Relaxed structures: R-3m PtCoO2(0001) on P4/mmm FeNi(101)

3 cells of PtCoO2(0001) on 2 of FeNi(101), with [1-100] along [010]; the film is strained by +2.5% and +2.5% in the plane and −0.8% along its normal. The learned potential PET-MAD placed the film on the substrate, for up to three pairs of terminations. DFT then relaxed up to 6 Å on each side of the interface, with the rest of the substrate held and the rest of the film rigid, and the same atoms of each slab alone.

The interface (6 Co, 12 Fe, 12 Ni, 12 O and 6 Pt atoms), relaxed in r2SCAN+rVV10:
48
Lattice="-4.9959 0 0 -2.4979 -4.3291 0 0 0 35.84" pbc="T T F"
Fe -6.245 -3.598 6.845
Fe -3.747 -3.598 6.845
Ni -4.996 -1.434 6.845
Ni -2.498 -1.434 6.845
Ni -4.996 -4.322 8.885
Ni -2.498 -4.322 8.885
Fe -3.747 -2.157 8.885
Fe -1.249 -2.157 8.885
Ni -4.996 -2.88 10.925
Ni -2.498 -2.88 10.925
Fe -3.747 -0.716 10.925
Fe -1.249 -0.716 10.925
Fe -6.246 -3.627 12.964
Fe -3.755 -3.626 12.964
Ni -5.002 -1.453 12.954
Ni -2.503 -1.449 12.975
Fe -3.771 -2.133 14.984
Fe -1.243 -2.133 14.982
Ni -0.008 -0.001 14.994
Ni -5.004 -4.315 15.069
Ni -2.502 -2.811 16.861
Ni -5.006 -2.751 17.093
Fe -3.736 -0.611 17.163
Fe -1.26 -0.598 17.16
Pt -4.995 -4.099 19.25
Pt -2.492 -2.628 19.224
Pt -5.002 -1.283 19.247
O -4.995 -4.133 21.366
O -2.499 -2.688 21.368
O -4.997 -1.245 21.365
Co -6.663 -4.131 22.296
Co -4.161 -2.689 22.299
Co -1.667 -1.247 22.298
O -3.329 -4.131 23.237
O -5.831 -2.69 23.237
O -3.33 -1.246 23.237
Pt -3.334 -4.133 25.232
Pt -5.832 -2.69 25.232
Pt -3.334 -1.247 25.232
O -3.336 -4.134 27.203
O -5.833 -2.691 27.203
O -3.335 -1.248 27.203
Co -5.001 -4.134 28.172
Co -2.503 -2.691 28.172
Co -5.001 -1.248 28.172
O -6.666 -4.134 29.015
O -4.168 -2.691 29.015
O -1.671 -1.248 29.015

The slab of P4/mmm FeNi(101) alone (12 Fe and 12 Ni atoms), relaxed in r2SCAN+rVV10:
24
Lattice="-4.9959 0 0 -2.4979 -4.3291 0 0 0 24" pbc="T T F"
Fe -6.245 -3.598 6.9
Fe -3.747 -3.598 6.9
Ni -4.996 -1.434 6.9
Ni -2.498 -1.434 6.9
Ni -4.996 -4.322 8.94
Ni -2.498 -4.322 8.94
Fe -3.747 -2.157 8.94
Fe -1.249 -2.157 8.94
Ni -4.996 -2.88 10.98
Ni -2.498 -2.88 10.98
Fe -3.747 -0.716 10.98
Fe -1.249 -0.716 10.98
Fe -6.249 -3.619 13.022
Fe -3.751 -3.619 13.022
Ni -5.002 -1.449 13.02
Ni -2.504 -1.449 13.02
Fe -3.764 -2.191 15.048
Fe -1.266 -2.191 15.048
Ni -5.013 -0.035 15.082
Ni -2.515 -0.035 15.081
Ni -5.017 -2.821 17.05
Ni -2.519 -2.821 17.05
Fe -3.766 -0.636 17.112
Fe -1.268 -0.636 17.112

The strained slab of R-3m PtCoO2(0001) alone (6 Co, 12 O and 6 Pt atoms), relaxed in r2SCAN+rVV10:
24
Lattice="-4.9959 0 0 -2.4979 -4.3291 0 0 0 23.04" pbc="T T F"
Pt -5.003 -4.226 6.711
Pt -2.504 -2.783 6.711
Pt -5.002 -1.34 6.711
O -5.002 -4.228 8.714
O -2.504 -2.785 8.714
O -5.001 -1.343 8.714
Co -6.667 -4.228 9.651
Co -4.169 -2.785 9.651
Co -1.671 -1.342 9.651
O -3.337 -4.228 10.594
O -5.835 -2.785 10.594
O -3.337 -1.342 10.594
Pt -3.338 -4.228 12.591
Pt -5.836 -2.785 12.591
Pt -3.338 -1.342 12.591
O -3.34 -4.229 14.562
O -5.838 -2.786 14.562
O -3.34 -1.343 14.562
Co -5.005 -4.229 15.531
Co -2.507 -2.786 15.531
Co -5.005 -1.343 15.531
O -6.671 -4.229 16.374
O -4.173 -2.786 16.374
O -1.675 -1.343 16.374
